Relaxed surfaces of Cu32Ag6K2Na (P-3m1)

Miller indices refer to the conventional cell with roughly a = 5.0 Å, c = 31.4 Å. A slab's termination, or an adsorbate's site, needn't be the most stable one. Unless it was free, the lattice is the bulk crystal's, which may come from another functional.

A (0001) slab (6 Ag, 32 Cu, 2 K and 1 Na atoms), relaxed in r2SCAN with the first 35 atoms held:
41
Lattice="5.015 0 0 -2.5075 4.3431 0 0 0 43.8482" pbc="T T F"
Cu 0 1.439 13.09
Cu 2.507 1.448 13.113
Cu -1.261 3.624 13.09
Cu 1.261 3.624 13.09
Cu 1.252 0.723 15.164
Cu 3.763 0.723 15.164
Cu 0 2.895 15.153
Cu 2.507 2.897 15.164
Cu 0 0 17.237
Cu -1.253 2.172 17.233
Cu 1.253 2.172 17.233
Cu 0 4.342 17.233
Cu 0 1.448 19.31
Cu 2.507 1.448 19.308
Cu -1.253 3.619 19.31
Cu 1.253 3.619 19.31
Cu 1.254 0.724 21.388
Cu 3.761 0.724 21.388
Cu 0 2.895 21.39
Cu 2.507 2.895 21.388
Cu 0 0 23.461
Cu 2.507 0.001 23.465
Cu 1.255 2.171 23.465
Cu 3.76 2.171 23.465
Cu 0 1.446 25.534
Cu 2.507 1.448 25.544
Cu -1.255 3.62 25.534
Cu 1.255 3.62 25.534
Cu 1.246 0.72 27.607
Cu 3.769 0.72 27.607
Cu 0 2.895 27.585
Cu 2.507 2.904 27.607
Ag 2.507 1.448 29.815
Ag 0 0 29.964
Ag 0 2.895 30.195
K 0 2.895 7.883
Ag 2.507 1.448 10.49
Ag 0 0 10.728
Ag 0 2.895 10.905
K 2.507 1.448 32.937
Na 0 0 36.196

A (01-12) slab (18 Ag, 96 Cu, 6 K and 3 Na atoms), relaxed in r2SCAN with the first 41 atoms held:
123
Lattice="5.015 0 0 0 32.6165 0 0 0 27.184" pbc="T T F"
Ag 2.507 22.192 11.966
Cu 1.261 24.655 12.032
Cu 3.754 24.655 12.032
Cu 0 26.837 12.185
Cu 2.507 26.847 12.18
Cu 1.253 29.035 12.328
Cu 3.762 29.035 12.328
Ag 2.507 9.876 12.365
Cu 0 31.229 12.473
Cu 2.507 31.228 12.474
Cu 1.254 0.809 12.617
Cu 3.761 0.809 12.617
Cu 0 3 12.763
Cu 2.507 3.003 12.761
Cu 1.252 5.19 12.908
Cu 3.763 5.19 12.908
Cu 0 7.38 13.046
K 0 12.886 13.036
Cu 2.507 7.36 13.06
Ag 0 22.721 13.322
Na 2.507 16.308 13.592
Ag 0 9.895 13.862
K 0 19.73 14.148
Cu 0 25.237 14.138
Cu 2.507 25.257 14.124
Cu 1.252 27.426 14.276
Cu 3.763 27.426 14.276
Cu 0 29.617 14.421
Cu 2.507 29.613 14.423
Cu 1.254 31.808 14.567
Cu 3.761 31.808 14.567
Cu 0 1.387 14.711
Cu 2.507 1.389 14.71
Ag 2.507 22.741 14.819
Cu 1.253 3.582 14.856
Cu 3.762 3.582 14.856
Cu 0 5.779 14.999
Cu 2.507 5.769 15.003
Cu 1.261 7.961 15.152
Cu 3.754 7.961 15.152
Ag 2.507 10.424 15.218
Cu 1.259 23.75 7.842
Cu 3.756 23.75 7.842
Cu 0 25.839 7.97
Cu 2.507 25.848 7.96
Ag 0 21.473 8.077
Cu 1.253 27.964 8.124
Cu 3.762 27.964 8.124
Cu 0 30.095 8.268
Cu 2.507 30.097 8.27
Cu 1.252 32.239 8.412
Cu 3.763 32.239 8.412
Cu 0 1.775 8.558
Cu 2.507 1.762 8.557
Ag 0 8.439 8.621
Cu 1.269 3.911 8.7
Cu 3.746 3.911 8.7
Cu 0 5.959 8.878
Cu 2.507 6.127 8.869
Ag 2.507 21.789 9.162
K 2.507 11.849 9.272
Ag 2.507 8.718 9.762
Cu 0 24.097 9.94
Cu 2.507 24.215 9.949
K 2.507 18.844 10.1
Cu 1.244 26.315 10.08
Cu 3.771 26.315 10.08
Cu 0 28.475 10.228
Cu 2.507 28.474 10.226
Cu 1.253 30.643 10.371
Cu 3.762 30.643 10.371
Cu 0 0.202 10.514
Cu 2.507 0.197 10.516
Cu 1.257 2.377 10.662
Cu 3.758 2.377 10.662
Na 0 15.703 10.673
Cu 0 4.542 10.829
Cu 2.507 4.581 10.797
Ag 0 21.525 10.807
Cu 1.234 6.776 10.942
Cu 3.781 6.776 10.942
Ag 0 9.365 11.154
Ag 0 23.251 16.03
Cu 1.234 25.841 16.242
Cu 3.781 25.841 16.242
Ag 0 11.091 16.377
Cu 2.507 28.036 16.387
Cu 0 28.074 16.355
Na 0 16.913 16.511
Cu 1.257 30.239 16.522
Cu 3.758 30.239 16.522
Cu 0 32.414 16.67
Cu 2.507 32.419 16.668
Cu 1.253 1.973 16.813
Cu 3.762 1.973 16.813
Cu 0 4.141 16.956
Cu 2.507 4.143 16.957
Cu 1.244 6.302 17.104
Cu 3.771 6.302 17.104
K 2.507 13.772 17.083
Cu 2.507 8.401 17.235
Cu 0 8.52 17.244
Ag 2.507 23.899 17.422
K 2.507 20.768 17.912
Ag 2.507 10.827 18.022
Cu 2.507 26.489 18.315
Cu 0 26.657 18.306
Cu 1.269 28.705 18.484
Cu 3.746 28.705 18.484
Ag 0 24.177 18.563
Cu 0 30.842 18.626
Cu 2.507 30.854 18.627
Cu 1.252 0.377 18.772
Cu 3.763 0.377 18.772
Cu 0 2.521 18.916
Cu 2.507 2.519 18.914
Cu 1.253 4.652 19.06
Cu 3.762 4.652 19.06
Ag 0 11.144 19.107
Cu 0 6.778 19.214
Cu 2.507 6.768 19.224
Cu 1.259 8.867 19.342
Cu 3.756 8.867 19.342

A (01-11) slab (18 Ag, 96 Cu, 6 K and 3 Na atoms), relaxed in r2SCAN with the first 62 atoms held:
123
Lattice="5.015 0 0 -2.5075 31.7371 0 0 0 30.1375" pbc="T T F"
Cu 0 1.227 12.059
Cu 2.507 1.229 12.058
Ag 2.507 22.213 12.082
Ag 0 9.773 12.339
Cu 1.253 3.384 12.492
Cu 3.762 3.384 12.492
Cu -1.261 24.645 12.473
Cu 1.261 24.645 12.473
Cu 0 5.543 12.924
Cu 2.507 5.532 12.927
Na 2.507 16.166 12.918
Cu 0 26.789 12.912
Cu 2.507 26.799 12.909
Cu -1.253 28.948 13.344
Cu 1.253 28.948 13.344
Cu 1.261 7.686 13.363
Cu 3.754 7.686 13.363
Ag 0 22.558 13.496
Ag 2.507 10.119 13.753
Cu 0 31.104 13.776
Cu 2.507 31.102 13.777
K 0 19.485 13.921
Cu 1.253 1.524 14.209
Cu 3.762 1.524 14.209
Cu 0 3.681 14.641
Cu 2.507 3.677 14.643
Cu 0 24.944 14.636
Cu 2.507 24.966 14.625
Ag 2.507 22.38 14.982
Cu 1.255 5.829 15.076
Cu 3.76 5.829 15.076
Cu -1.252 27.097 15.062
Cu 1.252 27.097 15.062
Ag 0 10.545 15.155
Cu 0 7.96 15.513
Cu 2.507 7.982 15.501
Cu 0 29.249 15.495
Cu 2.507 29.245 15.496
Cu -1.254 31.401 15.928
Cu 1.254 31.401 15.928
K 2.507 13.441 16.217
Cu 0 1.824 16.36
Cu 2.507 1.822 16.361
Ag 0 22.807 16.384
Ag 2.507 10.368 16.641
Cu 1.255 3.978 16.794
Cu 3.76 3.978 16.794
Cu -1.246 25.24 16.775
Cu 1.246 25.24 16.775
Cu 0 6.127 17.229
Cu 2.507 6.137 17.226
Na 0 16.76 17.22
Cu 0 27.393 17.211
Cu 2.507 27.383 17.214
Cu -1.255 29.542 17.646
Cu 1.255 29.542 17.646
Cu 1.246 8.28 17.665
Cu 3.769 8.28 17.665
Ag 2.507 23.152 17.798
Ag 0 10.713 18.055
Cu 0 31.696 18.079
Cu 2.507 31.698 18.079
Ag 0 22.06 8.129
Cu -1.26 24.345 8.195
Cu 1.26 24.345 8.195
Cu 0 26.396 8.603
Cu 2.507 26.407 8.595
Cu -1.253 28.48 9.039
Cu 1.253 28.48 9.039
Ag 2.507 22.226 9.246
Cu 0 30.572 9.466
Cu 2.507 30.573 9.468
K 2.507 19.184 9.719
Cu 1.255 0.943 9.899
Cu 3.76 0.943 9.899
Cu 0 3.049 10.33
Cu 2.507 3.058 10.331
Na 0 16.123 10.319
Cu 0 24.396 10.318
Cu 2.507 24.516 10.349
Cu 1.242 5.166 10.75
Cu 3.773 5.166 10.75
Ag 0 21.736 10.84
Cu -1.243 26.572 10.758
Cu 1.243 26.572 10.758
Ag 2.507 9.703 11.096
Cu 2.507 7.2 11.196
Cu 0 7.321 11.201
Cu 0 28.693 11.192
Cu 2.507 28.691 11.19
Cu -1.253 30.825 11.62
Cu 1.253 30.825 11.62
K 0 12.833 12.317
K 2.507 20.055 18.093
Cu 1.254 2.106 18.518
Cu 3.761 2.106 18.518
Cu 0 4.245 18.949
Cu 2.507 4.244 18.947
Cu 2.507 25.606 18.936
Cu 0 25.726 18.942
Ag 0 23.217 19.042
Ag 2.507 11.232 19.288
Cu 1.263 6.371 19.38
Cu 3.752 6.371 19.38
Cu -1.265 27.763 19.388
Cu 1.265 27.763 19.388
Cu 0 8.442 19.789
Cu 2.507 8.555 19.81
Cu 0 29.875 19.807
Cu 2.507 29.884 19.808
Cu 1.255 0.258 20.239
Cu 3.76 0.258 20.239
K 0 13.847 20.256
Cu 0 2.371 20.67
Cu 2.507 2.372 20.671
Ag 0 10.761 20.88
Cu 1.255 4.472 21.099
Cu 3.76 4.472 21.099
Cu 0 6.553 21.541
Cu 2.507 6.565 21.532
Cu 1.247 8.624 21.93
Cu 3.768 8.624 21.93
Ag 2.507 10.91 21.996

A (01-13) slab (18 Ag, 96 Cu, 6 K and 3 Na atoms), relaxed in r2SCAN with the first 50 atoms held:
123
Lattice="5.015 0 0 -2.5075 34.0315 0 0 0 28.4485" pbc="T T F"
Cu 0 26.793 11.645
Cu 2.507 26.775 11.662
Ag 0 11.312 11.792
K 2.507 14.383 12.087
Na 0 17.847 12.218
K 2.507 21.312 12.349
Ag 0 24.382 12.644
Cu 0 8.901 12.791
Cu 2.507 8.919 12.775
Cu 1.255 6.729 12.907
Cu 3.76 6.729 12.907
Cu 0 4.541 13.03
Cu 2.507 4.538 13.033
Cu 1.253 2.345 13.158
Cu 3.762 2.345 13.158
Cu 0 0.147 13.285
Cu 2.507 0.149 13.284
Ag 2.507 11.516 13.275
Cu -1.253 31.984 13.411
Cu 1.253 31.984 13.411
Cu 0 29.786 13.539
Cu 2.507 29.796 13.533
Cu -1.261 27.602 13.656
Cu 1.261 27.602 13.656
Ag 2.507 25.149 13.893
Ag 0 12.208 14.555
Cu 1.246 9.756 14.793
Cu 3.769 9.756 14.793
Cu 0 7.562 14.915
Cu 2.507 7.571 14.91
Cu 1.255 5.373 15.038
Cu 3.76 5.373 15.038
Cu 0 3.179 15.163
Cu 2.507 3.177 15.164
Ag 0 25.841 15.174
Cu 1.253 0.98 15.291
Cu 3.762 0.98 15.291
Cu 0 32.819 15.416
Cu 2.507 32.816 15.418
Cu -1.252 30.628 15.541
Cu 1.252 30.628 15.541
Cu 0 28.438 15.674
Cu 2.507 28.456 15.657
Ag 2.507 12.975 15.804
K 0 16.045 16.099
Na 2.507 19.51 16.23
K 0 22.975 16.362
Ag 2.507 26.045 16.656
Cu 0 10.582 16.787
Cu 2.507 10.564 16.804
Ag 2.507 9.405 8.267
K 0 12.904 8.55
Cu 2.507 6.973 8.812
Cu 0 7.144 8.785
Cu 1.238 4.917 8.89
Cu 3.777 4.917 8.89
Cu 0 2.761 9.015
Cu 2.507 2.774 9.013
Cu 1.256 0.611 9.135
Cu 3.759 0.611 9.135
Cu 0 32.484 9.261
Cu 2.507 32.489 9.261
Ag 0 9.836 9.353
Cu -1.255 30.338 9.383
Cu 1.255 30.338 9.383
Na 2.507 17.43 9.55
Cu 0 28.2 9.491
Cu 2.507 28.193 9.497
Cu -1.254 26.088 9.636
Cu 1.254 26.088 9.636
Ag 0 23.812 9.991
Ag 2.507 10.66 10.653
Cu 1.275 8.053 10.759
Cu 3.74 8.053 10.759
Cu 2.507 5.819 10.924
Cu 0 5.854 10.887
Cu 1.25 3.647 11.024
Cu 3.765 3.647 11.024
Cu 0 1.461 11.149
Cu 2.507 1.466 11.146
Ag 2.507 24.253 11.137
Cu -1.253 33.315 11.273
Cu 1.253 33.315 11.273
Cu 0 31.134 11.4
Cu 2.507 31.139 11.398
Cu -1.255 28.961 11.522
Cu 1.255 28.961 11.522
Cu 1.252 8.395 16.927
Cu 3.762 8.395 16.927
Cu 2.507 6.222 17.049
Cu 0 6.218 17.051
Cu 1.255 4.043 17.176
Cu 3.76 4.043 17.176
Cu 0 1.866 17.301
Cu 2.507 1.862 17.303
Ag 0 13.103 17.312
Cu -1.257 33.715 17.425
Cu 1.257 33.715 17.425
Cu 0 31.544 17.526
Cu 2.507 31.513 17.559
Cu -1.231 29.318 17.68
Cu 1.231 29.318 17.68
Ag 0 26.696 17.801
Ag 2.507 13.54 18.459
Cu 1.253 11.267 18.813
Cu 3.762 11.267 18.813
Cu 0 9.162 18.95
Cu 2.507 9.156 18.957
Cu 1.253 7.019 19.066
Cu 3.762 7.019 19.066
Ag 2.507 27.563 19.086
Cu 0 4.868 19.188
Cu 2.507 4.872 19.188
Cu 1.255 2.714 19.314
Cu 3.76 2.714 19.314
Cu 0 0.564 19.435
Cu 2.507 0.553 19.436
Cu 0 30.377 19.636
Cu -1.267 32.44 19.56
Cu 1.267 32.44 19.56
Cu 2.507 30.225 19.661
K 2.507 24.647 20.036
Ag 0 27.937 20.195

A (10-10) slab (18 Ag, 96 Cu, 6 K and 3 Na atoms), relaxed in r2SCAN with the first 87 atoms held:
123
Lattice="5.015 0 0 0 31.4386 0 0 0 32.9323" pbc="T T F"
Cu 0 3.116 12.122
Cu 2.507 3.112 12.123
Na 2.507 15.719 12.123
Ag 2.507 21.824 12.123
Cu 0 28.323 12.124
Cu 2.507 28.326 12.123
Cu 1.255 5.185 12.846
Cu 3.76 5.185 12.846
Cu 1.261 24.18 12.843
Cu 3.754 24.18 12.843
Cu 1.253 30.4 12.847
Cu 3.762 30.4 12.847
Cu 0 1.041 13.571
Cu 2.507 1.039 13.571
Cu 0 7.236 13.571
Cu 2.507 7.259 13.562
Ag 0 9.846 13.571
K 0 18.87 13.571
Ag 0 21.972 13.571
Cu 0 26.243 13.571
Cu 2.507 26.254 13.569
Cu 1.255 3.116 14.295
Cu 3.76 3.116 14.295
Cu 1.253 28.323 14.294
Cu 3.762 28.323 14.294
Cu 0 5.185 15.02
Cu 2.507 5.196 15.018
Ag 2.507 9.466 15.018
K 2.507 12.569 15.018
Ag 2.507 21.593 15.018
Cu 0 24.18 15.027
Cu 2.507 24.203 15.018
Cu 0 30.4 15.018
Cu 2.507 30.398 15.018
Cu 1.254 1.039 15.742
Cu 3.761 1.039 15.742
Cu 1.246 7.259 15.747
Cu 3.769 7.259 15.747
Cu 1.252 26.254 15.743
Cu 3.763 26.254 15.743
Cu 0 3.112 16.466
Cu 2.507 3.116 16.465
Ag 0 9.615 16.466
Na 0 15.719 16.466
Ag 0 21.824 16.466
Cu 0 28.326 16.466
Cu 2.507 28.323 16.467
Cu 1.252 5.185 17.189
Cu 3.763 5.185 17.189
Cu 1.246 24.18 17.186
Cu 3.769 24.18 17.186
Cu 1.254 30.4 17.19
Cu 3.761 30.4 17.19
Cu 0 1.039 17.914
Cu 2.507 1.041 17.914
Cu 2.507 7.236 17.914
Cu 0 7.259 17.905
Ag 2.507 9.846 17.914
K 2.507 18.87 17.914
Ag 2.507 21.972 17.914
Cu 2.507 26.243 17.914
Cu 0 26.254 17.912
Cu 1.253 3.116 18.638
Cu 3.762 3.116 18.638
Cu 1.255 28.323 18.637
Cu 3.76 28.323 18.637
Cu 0 5.196 19.362
Cu 2.507 5.185 19.363
Ag 0 9.466 19.362
K 0 12.569 19.362
Ag 0 21.593 19.362
Cu 0 24.203 19.362
Cu 2.507 24.18 19.37
Cu 0 30.398 19.362
Cu 2.507 30.4 19.361
Cu 1.253 1.039 20.085
Cu 3.762 1.039 20.085
Cu 1.261 7.259 20.09
Cu 3.754 7.259 20.09
Cu 1.255 26.254 20.086
Cu 3.76 26.254 20.086
Cu 0 3.116 20.808
Cu 2.507 3.112 20.809
Ag 2.507 9.615 20.809
Na 2.507 15.719 20.809
Cu 0 28.323 20.81
Cu 2.507 28.326 20.809
Ag 0 22.172 8.198
Cu 1.261 24.428 8.57
Cu 3.754 24.428 8.57
Cu 0 26.413 9.247
Cu 2.507 26.425 9.241
Ag 2.507 22.158 9.316
K 2.507 19.019 9.584
Cu 1.253 28.427 9.968
Cu 3.762 28.427 9.968
Cu 0 24.195 10.677
Cu 2.507 24.3 10.715
Cu 0 30.449 10.688
Cu 2.507 30.449 10.689
Ag 0 21.478 10.833
Cu 1.253 1.057 11.405
Cu 3.762 1.057 11.405
Cu 1.245 26.291 11.4
Cu 3.77 26.291 11.4
Cu 1.245 5.148 21.532
Cu 3.77 5.148 21.532
Cu 1.253 30.381 21.527
Cu 3.762 30.381 21.527
Ag 0 9.96 22.1
Cu 0 0.99 22.245
Cu 2.507 0.99 22.244
Cu 2.507 7.139 22.218
Cu 0 7.243 22.256
Cu 1.253 3.012 22.964
Cu 3.762 3.012 22.964
K 2.507 12.42 23.349
Ag 2.507 9.28 23.617
Cu 0 5.026 23.686
Cu 2.507 5.014 23.691
Cu 1.261 7.011 24.362
Cu 3.754 7.011 24.362
Ag 0 9.266 24.734
